Relaxed surfaces of K2NiPF10NC25 (P1)

Miller indices refer to the conventional cell with roughly a = 10.6 Å, b = 6.4 Å, c = 7.8 Å, alpha = 88.6°, beta = 102.8°, gamma = 102.5°. A slab's termination, or an adsorbate's site, needn't be the most stable one. Unless it was free, the lattice is the bulk crystal's, which may come from another functional.

A (001) slab (50 C, 20 F, 4 K, 2 N, 2 Ni and 2 P atoms, net moment 4.4 μB), relaxed in r2SCAN+rVV10 with the first 35 atoms held:
80
Lattice="6.4478 0 0 2.3108 10.3836 0 0 0 28.2445" pbc="T T F"
C 4.65 0.133 12.848
C 6.041 0.401 12.848
C 2.336 0.94 12.838
C 3.725 1.198 12.849
C 6.513 1.725 12.848
N 1.429 1.987 12.84
C 4.206 2.516 12.843
C 5.591 2.786 12.845
C 1.887 3.298 12.831
C 3.272 3.568 12.828
C 6.035 4.117 12.837
C 7.418 4.367 12.827
C 3.73 4.908 12.818
C 5.115 5.178 12.819
C 1.435 5.704 12.803
C 2.816 5.977 12.798
C 5.577 6.512 12.794
C 6.959 6.774 12.789
C 3.279 7.314 12.786
C 4.66 7.585 12.786
C 7.42 8.109 12.793
C 2.354 8.378 12.796
C 5.122 8.922 12.805
C 6.506 9.183 12.818
C 2.811 9.712 12.82
C 4.19 9.991 12.821
F 0.92 2.538 15.395
F 6.367 7.693 15.63
F 4.328 6.658 15.656
F 4.345 3.198 15.788
F 6.255 5.409 15.769
K 2.418 4.832 16.215
P 5.633 6.668 16.622
Ni 6.026 2.953 16.695
K 2.796 1.449 16.902
F 4.172 4.889 8.036
F 6.069 6.184 8.069
F 6.227 3.895 8.233
F 1.431 0.121 8.348
K 2.569 2.622 8.719
F 4.519 0.9 8.777
P 5.435 5.048 9.032
K 5.683 8.842 8.951
Ni 6.274 0.481 9.217
F 4.648 6.226 9.845
F 4.758 3.936 10.011
F 6.679 5.196 10.048
F 8.088 9.289 10.043
F 0.645 1.746 10.283
F 5.017 7.883 17.474
F 4.886 5.597 17.599
F 6.94 6.627 17.576
F 5.27 1.544 17.713
F 1.096 3.345 17.862
C 2.988 0.211 20.403
C 4.371 0.471 20.415
C 0.677 1 20.412
C 2.056 1.279 20.414
C 4.826 1.806 20.44
C 6.217 2.072 20.441
C 2.515 2.609 20.438
C 3.901 2.868 20.444
C 6.687 3.395 20.449
C 4.382 4.188 20.438
C 5.765 4.458 20.444
C 2.064 4.975 20.439
C 3.447 5.244 20.428
C 6.212 5.793 20.437
C 7.596 6.043 20.431
C 3.905 6.582 20.415
C 5.291 6.851 20.423
C 8.06 7.378 20.406
C 2.992 7.65 20.397
C 5.753 8.187 20.407
C 7.136 8.448 20.4
C 3.454 8.987 20.388
C 4.836 9.257 20.394
C 7.596 9.783 20.397
C 2.532 10.052 20.393
N 1.605 3.659 20.468

A (001) slab (50 C, 20 F, 4 K, 2 N, 2 Ni and 2 P atoms, net moment 4.4 μB), relaxed in r2SCAN+rVV10 with the first 36 atoms held:
80
Lattice="6.4478 0 0 2.3108 10.3836 0 0 0 28.2329" pbc="T T F"
F 4.147 1.445 10.781
K 2.221 3.079 11.209
P 5.436 4.915 11.616
Ni 5.829 1.2 11.689
K 4.91 10.079 11.896
F 4.819 6.131 12.461
F 4.688 3.845 12.589
F 6.743 4.874 12.564
F 7.392 10.15 12.673
F 0.9 1.596 12.838
C 2.336 0.94 15.447
N 1.429 1.987 15.449
C 1.887 3.298 15.44
C 3.272 3.568 15.437
C 6.035 4.117 15.446
C 7.418 4.367 15.436
C 3.73 4.908 15.426
C 5.115 5.178 15.428
C 1.435 5.704 15.412
C 2.816 5.977 15.407
C 5.577 6.512 15.403
C 6.959 6.774 15.398
C 3.279 7.314 15.395
C 4.66 7.585 15.395
C 7.42 8.109 15.402
C 2.354 8.378 15.405
C 5.122 8.922 15.414
C 6.506 9.183 15.427
C 2.811 9.712 15.429
C 4.19 9.991 15.43
C 4.65 0.133 15.457
C 6.041 0.401 15.457
C 3.725 1.198 15.458
C 6.513 1.725 15.457
C 4.206 2.516 15.452
C 5.591 2.786 15.454
C 6.32 0.02 7.849
N 1.239 0.28 7.821
C 4.015 0.81 7.85
C 5.397 1.08 7.844
C 1.698 1.596 7.833
C 3.08 1.864 7.839
C 5.844 2.414 7.835
C 0.78 2.663 7.831
C 3.538 3.203 7.835
C 4.925 3.473 7.829
C 1.244 4 7.828
C 2.626 4.273 7.831
C 5.386 4.809 7.818
C 6.768 5.07 7.821
C 3.089 5.609 7.831
C 4.47 5.88 7.827
C 7.23 6.403 7.834
C 2.166 6.672 7.843
C 4.932 7.215 7.846
C 6.315 7.475 7.85
C 2.624 8.004 7.857
C 4.003 8.283 7.857
C 6.77 8.811 7.864
C 8.162 9.079 7.861
C 4.46 9.614 7.852
C 5.845 9.876 7.86
F 0.712 0.792 10.364
F 4.13 4.904 10.645
F 6.169 5.941 10.62
F 6.057 3.657 10.756
F 0.509 1.699 18.048
F 4.545 6.518 18.233
F 6.412 7.844 18.191
F 6.636 5.566 18.287
F 4.328 3.202 18.459
P 5.862 6.703 19.182
Ni 5.933 2.674 19.264
K 2.691 5.072 19.517
K 2.666 1.241 19.584
F 1.035 3.247 20.108
F 5.299 5.521 20.143
F 7.177 6.839 20.103
F 5.088 7.798 20.052
F 5.092 1.488 20.368
